Relaxed structures: R-3m BaGeF6(10-10) on P42/nmc ZrO2(001)

1 cell of BaGeF6(10-10) on 4 of ZrO2(001), with [0001] along [100]; the film is strained by +1.9% and −1.1% in the plane and +0.4% along its normal. The learned potential PET-MAD placed the film on the substrate, for up to three pairs of terminations. DFT then relaxed up to 6 Å on each side of the interface, with the rest of the substrate held and the rest of the film rigid, and the same atoms of each slab alone.

The interface (9 Ba, 54 F, 9 Ge, 56 O and 28 Zr atoms), relaxed in r2SCAN+rVV10:
156
Lattice="7.1917 0 0 0 7.1917 0 0 0 51.84" pbc="T T F"
O 1.779 0.008 6.773
O 5.375 0.008 6.773
O 1.779 3.603 6.773
O 5.375 3.603 6.773
Zr 1.781 1.804 7.721
Zr 5.377 1.804 7.721
Zr 1.781 5.4 7.721
Zr 5.377 5.4 7.721
O 3.58 1.808 8.658
O 7.176 1.808 8.658
O 3.58 5.404 8.658
O 7.176 5.404 8.658
O 1.781 0.009 9.39
O 5.377 0.009 9.39
O 1.781 3.605 9.39
O 5.377 3.605 9.39
Zr 3.577 0.001 10.361
Zr 7.173 0.001 10.361
Zr 3.577 3.597 10.361
Zr 7.173 3.597 10.361
O 3.589 1.799 11.366
O 7.185 1.799 11.366
O 3.589 5.395 11.366
O 7.185 5.395 11.366
O 1.796 0 11.97
O 5.392 0 11.97
O 1.796 3.596 11.97
O 5.392 3.596 11.97
Zr 1.798 1.798 12.98
Zr 5.394 1.798 12.98
Zr 1.798 5.394 12.98
Zr 5.394 5.394 12.98
O 0 1.798 14.021
O 3.596 1.798 14.021
O 0 5.394 14.021
O 3.596 5.394 14.021
O 1.798 0 14.539
O 5.394 0 14.539
O 1.798 3.596 14.539
O 5.394 3.596 14.539
Zr 0 0 15.581
Zr 3.596 0 15.581
Zr 0 3.596 15.581
Zr 3.596 3.596 15.581
O 0 1.798 16.622
O 3.596 1.798 16.622
O 0 5.394 16.622
O 3.596 5.394 16.622
O 1.798 0 17.14
O 5.394 0 17.14
O 1.798 3.596 17.14
O 5.394 3.596 17.14
Zr 1.798 1.798 18.181
Zr 5.394 1.798 18.181
Zr 1.798 5.394 18.181
Zr 5.394 5.394 18.181
O 3.586 1.739 19.207
O 7.19 1.86 19.175
O 0.001 5.34 19.197
O 3.603 5.446 19.189
O 5.407 0.007 19.758
O 1.836 3.598 19.766
O 5.333 3.563 19.846
O 1.742 7.179 19.826
Zr 0.035 3.581 20.717
Zr 3.615 7.181 20.737
Zr 3.57 3.562 20.884
Zr 7.151 7.152 20.854
O 7.103 1.831 21.717
O 6.766 5.3 21.716
O 3.386 1.724 21.8
O 3.342 5.424 21.756
O 5.272 0.064 22.495
O 1.613 3.625 22.506
O 1.327 7.092 22.598
O 4.922 3.535 22.736
Zr 1.254 1.784 23.418
Zr 5.425 5.408 23.41
Zr 1.889 5.382 23.519
Zr 4.776 1.723 23.615
O 3.656 5.774 24.3
O 2.966 1.437 24.378
O 6.746 1.858 24.466
O 7.139 5.276 24.459
F 2.222 3.923 25.331
F 4.594 2.839 25.702
F 4.543 5.077 26.572
Ba 6.979 3.714 26.749
Ge 3.414 3.731 26.778
F 2.368 2.322 27.158
F 4.841 0.383 27.436
F 2.259 4.823 27.613
F 7.048 6.181 27.86
F 7.076 1.441 28.153
F 4.398 3.306 28.223
Ba 2.432 0.115 28.834
Ge 5.987 0.132 28.769
F 4.956 5.961 29.384
F 0.059 3.818 29.51
F 4.956 1.25 29.742
F 2.172 2.473 30.155
F 7.127 7.185 30.169
F 2.298 4.958 30.256
Ge 1.156 3.734 30.938
Ba 4.752 3.69 30.932
F 2.47 0.18 31.596
F 0.006 2.531 31.667
F 0.157 5.01 31.678
F 4.704 1.308 32.309
F 4.553 6.024 32.298
F 2.239 3.663 32.38
Ge 3.553 0.123 33.042
Ba 7.148 0.125 33.043
F 4.867 3.776 33.702
F 2.554 1.415 33.784
F 2.403 6.127 33.773
F 6.95 2.429 34.405
F 7.101 4.903 34.415
F 4.636 0.068 34.486
Ba 2.354 3.721 35.149
Ge 5.95 3.719 35.148
F 0.073 0.18 35.808
F 4.8 2.531 35.88
F 4.951 5.01 35.891
F 2.307 1.308 36.522
F 2.156 6.024 36.511
F 7.033 3.663 36.592
Ge 1.155 0.123 37.254
Ba 4.751 0.125 37.256
F 2.47 3.776 37.915
F 0.157 1.415 37.997
F 0.006 6.127 37.986
F 4.553 2.429 38.618
F 4.704 4.903 38.628
F 2.239 0.068 38.699
Ge 3.553 3.717 39.353
Ba 7.167 3.736 39.394
F 4.742 0.099 40.148
F 2.438 2.497 40.081
F 2.522 4.98 40.105
F 6.899 1.384 40.707
F 6.941 6.067 40.715
F 4.653 3.672 40.789
Ba 2.253 0.136 41.485
Ge 5.908 0.117 41.524
F 0.175 3.722 42.155
F 4.824 1.333 42.33
F 4.858 6.062 42.322
F 7.066 0.137 42.854
F 2.298 2.458 42.908
F 2.294 4.999 42.909
Ba 4.863 3.706 43.485
Ge 1.213 3.728 43.679
F 0.11 2.497 44.346
F 0.104 4.954 44.342
F 2.4 3.728 45.019

The strained slab of R-3m BaGeF6(10-10) alone (9 Ba, 54 F and 9 Ge atoms), relaxed in r2SCAN+rVV10:
72
Lattice="7.1917 0 0 0 7.1917 0 0 0 33.6" pbc="T T F"
F 2.295 3.716 6.957
F 4.599 2.495 7.623
F 4.584 4.949 7.633
Ge 3.482 3.713 8.293
Ba 7.019 3.736 8.471
F 4.808 0.119 9.111
F 2.411 2.434 9.061
F 2.398 4.979 9.071
F 7.02 1.386 9.634
F 7.056 6.109 9.619
F 4.52 3.715 9.814
Ge 5.977 0.133 10.432
Ba 2.439 0.112 10.484
F 4.948 1.373 11.249
F 0.051 3.772 11.154
F 4.994 6.052 11.249
F 7.144 0.149 11.808
F 2.175 2.462 11.848
F 2.262 4.949 11.873
Ge 1.147 3.728 12.595
Ba 4.726 3.706 12.568
F 2.461 0.186 13.248
F 7.189 2.537 13.319
F 0.148 5.016 13.33
F 4.695 1.313 13.961
F 2.23 3.669 14.031
F 4.544 6.03 13.951
Ge 3.544 0.129 14.694
Ba 7.139 0.13 14.695
F 2.545 1.42 15.437
F 4.858 3.781 15.354
F 2.394 6.133 15.425
F 4.627 0.073 16.138
F 6.941 2.434 16.057
F 7.092 4.909 16.067
Ba 2.345 3.726 16.801
Ge 5.941 3.724 16.8
F 0.064 0.186 17.46
F 4.792 2.537 17.532
F 4.943 5.016 17.543
F 2.298 1.313 18.174
F 7.024 3.669 18.244
F 2.147 6.03 18.163
Ge 1.147 0.129 18.906
Ba 4.742 0.13 18.908
F 0.148 1.42 19.649
F 2.461 3.781 19.567
F 7.189 6.133 19.638
F 4.544 2.434 20.27
F 4.695 4.909 20.28
F 2.23 0.073 20.351
Ge 3.544 3.722 21.005
Ba 7.159 3.741 21.046
F 2.429 2.503 21.734
F 4.733 0.104 21.8
F 2.513 4.985 21.757
F 6.89 1.39 22.359
F 4.644 3.677 22.441
F 6.933 6.072 22.368
Ba 2.244 0.142 23.137
Ge 5.899 0.123 23.176
F 0.166 3.728 23.807
F 4.815 1.339 23.982
F 4.85 6.067 23.974
F 7.057 0.142 24.506
F 2.289 2.463 24.56
F 2.285 5.005 24.561
Ba 4.854 3.711 25.137
Ge 1.204 3.734 25.331
F 0.101 2.503 25.998
F 0.095 4.96 25.994
F 2.391 3.733 26.671
